Relaxed crystal structures

Rb2GeF6 (P-3m1), relaxed in r2SCAN:
{"group": "P-3m1", "cell": {"a": 5.838, "c": 4.78}, "sites": [["Ge", "1a", 0, 0, 0], ["Rb", "2d", "1/3", "2/3", 0.6989], ["F", "6i", 0.1481, -0.1481, 0.2132]]}

RbBF4 (I41/amd), relaxed in r2SCAN:
{"group": "I4_1/amd", "origin": 2, "cell": {"a": 5.163, "c": 13.351}, "sites": [["Rb", "4a", 0, 0.75, 0.125], ["B", "4b", 0, 0.25, 0.375], ["F", "16h", 0, 0.0271, 0.3149]]}

RbBF4 (P4/nbm), relaxed in r2SCAN:
{"group": "P4/nbm", "origin": 2, "cell": {"a": 6.453, "c": 4.447}, "sites": [["Rb", "2b", 0.25, 0.25, 0.5], ["B", "2c", 0.75, 0.25, 0], ["F", "8m", 0.8751, 0.1249, 0.1836]]}

RbLiSiF6 (P312), relaxed in r2SCAN:
{"group": "P312", "cell": {"a": 5.018, "c": 6.016}, "sites": [["Rb", "1a", 0, 0, 0], ["Si", "1d", "1/3", "2/3", 0.5], ["Li", "1f", "2/3", "1/3", 0.5], ["F", "6l", 0.3516, 0.3992, 0.3377]]}
